Relaxed surfaces of NiMgO2 (I41/amd)

Miller indices refer to the conventional cell with roughly a = 4.2 Å, c = 8.4 Å. A slab's termination, or an adsorbate's site, needn't be the most stable one. Unless it was free, the lattice is the bulk crystal's, which may come from another functional.

A (001) slab with CO added as an adsorbate (1 C, 8 Mg, 8 Ni and 17 O atoms), relaxed in r2SCAN with the first 16 atoms held:
34
Lattice="5.9135 0 0 0 5.9136 0 0 0 20.583" pbc="T T F"
O 1.48 1.478 5.901
O 4.437 1.478 5.902
Mg 0.002 2.956 5.924
O 1.48 4.434 5.902
O 4.437 4.435 5.901
Mg 2.958 5.913 5.924
Ni 2.961 2.954 5.957
Ni 0.005 5.91 5.957
O 2.955 0.001 8.004
O 5.911 0.004 7.999
Mg 1.478 1.48 7.987
Ni 4.434 1.48 7.99
O 2.954 2.961 7.999
O 5.912 2.958 8.004
Ni 1.477 4.437 7.99
Mg 4.435 4.437 7.987
Mg 0.007 0.01 10.091
Ni 2.956 0.006 10.09
O 1.479 1.481 10.139
O 4.436 1.482 10.067
Ni 0.002 2.959 10.085
Mg 2.951 2.954 10.091
O 1.48 4.44 10.068
O 4.438 4.436 10.069
Mg 4.438 1.485 12.122
Mg 1.476 4.438 12.122
Ni 4.433 4.442 12.106
O 2.983 2.987 12.163
O 5.895 2.98 12.155
O 2.976 5.9 12.158
O 5.889 5.894 12.163
Ni 1.48 1.481 12.285
C 1.503 1.493 14.157
O 1.548 1.506 15.291

A (001) slab with CO added as an adsorbate (1 C, 8 Mg, 8 Ni and 17 O atoms), relaxed in r2SCAN with the first 16 atoms held:
34
Lattice="5.9135 0 0 0 5.9136 0 0 0 20.583" pbc="T T F"
O 1.48 1.478 5.901
O 4.437 1.478 5.902
Mg 0.002 2.956 5.924
O 1.48 4.434 5.902
O 4.437 4.435 5.901
Mg 2.958 5.913 5.924
Ni 2.961 2.954 5.957
Ni 0.005 5.91 5.957
O 2.955 0.001 8.004
O 5.911 0.004 7.999
Mg 1.478 1.48 7.987
Ni 4.434 1.48 7.99
O 2.954 2.961 7.999
O 5.912 2.958 8.004
Ni 1.477 4.437 7.99
Mg 4.435 4.437 7.987
Ni 2.959 0.004 10.091
Mg 5.909 0.007 10.097
O 1.48 1.478 10.082
O 4.436 1.482 10.087
Ni -0.001 2.958 10.092
Mg 2.961 2.956 10.096
O 1.479 4.439 10.072
O 4.439 4.436 10.082
Ni 1.474 1.488 12.118
Mg 1.478 4.44 12.144
Ni 4.429 4.444 12.118
O 2.949 0 12.175
Mg 4.427 1.489 12.209
O 0.003 2.968 12.177
O 2.947 2.97 12.176
O 0.006 5.911 12.183
C 4.648 1.328 14.6
O 4.897 1.149 15.683

A (001) slab (8 Mg, 8 Ni and 16 O atoms), relaxed in r2SCAN with the first 16 atoms held:
32
Lattice="5.9135 0 0 0 5.9136 0 0 0 20.583" pbc="T T F"
O 1.48 1.478 5.901
O 4.437 1.478 5.902
Mg 0.002 2.956 5.924
O 1.48 4.434 5.902
O 4.437 4.435 5.901
Mg 2.958 5.913 5.924
Ni 2.961 2.954 5.957
Ni 0.005 5.91 5.957
O 2.955 0.001 8.004
O 5.911 0.004 7.999
Mg 1.478 1.48 7.987
Ni 4.434 1.48 7.99
O 2.954 2.961 7.999
O 5.912 2.958 8.004
Ni 1.477 4.437 7.99
Mg 4.435 4.437 7.987
Mg 0 0.004 10.096
Ni 2.958 0.003 10.092
O 1.481 1.479 10.085
O 4.436 1.483 10.079
Ni 0.001 2.96 10.092
Mg 2.957 2.96 10.096
O 1.479 4.44 10.079
O 4.438 4.436 10.083
Ni 1.473 1.488 12.126
Ni 4.429 4.445 12.125
O 2.954 0.007 12.179
O 5.91 0.006 12.181
Mg 4.432 1.485 12.16
O 2.954 2.963 12.182
O 5.911 2.964 12.179
Mg 1.476 4.442 12.16

A (001) slab (8 Mg, 8 Ni and 16 O atoms), relaxed in HSE06+D4 with the first 16 atoms held:
32
Lattice="5.9135 0 0 0 5.9136 0 0 0 20.583" pbc="T T F"
O 1.48 1.478 5.901
O 4.437 1.478 5.902
Mg 0.002 2.956 5.924
O 1.48 4.434 5.902
O 4.437 4.435 5.901
Mg 2.958 5.913 5.924
Ni 2.961 2.954 5.957
Ni 0.005 5.91 5.957
O 2.955 0.001 8.004
O 5.911 0.004 7.999
Mg 1.478 1.48 7.987
Ni 4.434 1.48 7.99
O 2.954 2.961 7.999
O 5.912 2.958 8.004
Ni 1.477 4.437 7.99
Mg 4.435 4.437 7.987
Mg 0 0.003 10.08
Ni 2.958 0.003 10.08
O 1.48 1.48 10.067
O 4.436 1.482 10.069
Ni 0.001 2.96 10.08
Mg 2.957 2.96 10.08
O 1.479 4.439 10.069
O 4.437 4.437 10.067
Ni 1.475 1.486 12.112
Mg 4.434 1.484 12.131
Mg 1.477 4.441 12.131
Ni 4.431 4.443 12.112
O 2.955 0.005 12.17
O 5.912 0.005 12.161
O 2.955 2.962 12.161
O 5.912 2.962 12.17

A (001) slab with CO added as an adsorbate (1 C, 8 Mg, 8 Ni and 17 O atoms), relaxed in HSE06+D4 with the first 16 atoms held:
34
Lattice="5.9135 0 0 0 5.9136 0 0 0 20.583" pbc="T T F"
O 1.48 1.478 5.901
O 4.437 1.478 5.902
Mg 0.002 2.956 5.924
O 1.48 4.434 5.902
O 4.437 4.435 5.901
Mg 2.958 5.913 5.924
Ni 2.961 2.954 5.957
Ni 0.005 5.91 5.957
O 2.955 0.001 8.004
O 5.911 0.004 7.999
Mg 1.478 1.48 7.987
Ni 4.434 1.48 7.99
O 2.954 2.961 7.999
O 5.912 2.958 8.004
Ni 1.477 4.437 7.99
Mg 4.435 4.437 7.987
Mg 0.005 0.008 10.076
Ni 2.955 0.006 10.079
O 1.479 1.481 10.099
O 4.435 1.482 10.061
Ni 0.003 2.958 10.076
Mg 2.952 2.955 10.077
O 1.479 4.44 10.061
O 4.437 4.437 10.056
Mg 4.437 1.484 12.095
Mg 1.476 4.439 12.095
Ni 4.433 4.442 12.1
Ni 1.478 1.482 12.225
O 2.973 2.978 12.154
O 5.9 2.975 12.159
O 2.969 5.906 12.16
O 5.896 5.901 12.152
C 1.504 1.492 14.213
O 1.547 1.504 15.335
